Tetragonal Ca5STe4 from first principles

This crystal was built from Mg5STe4 (I-4m2; itself a constructed crystal) by replacing Mg by Ca.

VASP relaxed the cell in r2SCAN, with PBE PAW potentials (S, Ca_sv, Te), a 450 eV cutoff, Gaussian smearing of 0.02 eV. That geometry also served for the hybrid HSE06 (VASP). A copy was also relaxed with PBEsol (VASP).

Computing times, on virtual CPUs of a shared Intel Xeon server
Method | k-points | One run
r2SCAN (VASP) | 5×5×5 | 4.2 min on 2 CPUs
PBEsol (VASP) | 5×5×5 | 3.6 min on 1 CPU
HSE06 (VASP) | 3×3×3 | 2.7 min on 12 CPUs
One run is the wall time to compute the 10-atom cell from scratch, at fixed geometry with those k-points, plus any analysis of its bands, orbitals and charges, which differs between methods.

The cell's proportions changed by 37% as it relaxed. A machine-learned potential finds that this structure, once disturbed, distorts and gains at least 199 meV per atom. Spin-orbit coupling is left out of the properties listed below, though the crystal holds Te. The formation energy's elemental references include the S8 molecule.

The crystal is tetragonal (I-4m2). Its primitive cell in extended XYZ format, in Å:
10
Lattice="0 -5.3006 0 -5.3006 0 0 2.6503 -2.6503 -13.744" pbc="T T T"
Ca 0 0 0
Ca -2.65 -2.65 -7.391
Ca 0 -5.301 -6.353
Ca -2.65 -2.65 -3.117
Ca 0 -5.301 -10.628
S 0 -2.65 -6.872
Te 0 -2.65 -12.193
Te 0 -2.65 -1.551
Te -2.65 -5.301 -9.031
Te -2.65 -5.301 -4.713

At 0 K, PBEsol finds it unstable against strain, though local-orbital PBEsol in the program SIESTA finds no imaginary vibration at the zone centre.

Property | Method and value
Band gap (eV) | r2SCAN gives 3.16, HSE06 gives 3.52, PBEsol gives 2.59
Formation energy (eV/atom) | r2SCAN gives −1.755, PBEsol gives −1.477
Volume per atom (Å³) | r2SCAN gives 38.62, PBEsol gives 36.82
Harmonic-mean electron mass (m_e) | r2SCAN gives 1.108, PBEsol gives 0.351

In r2SCAN the valence edge is mainly Te p and S p. rMGGAC in the program VASP has no result, as it failed a test of convergence.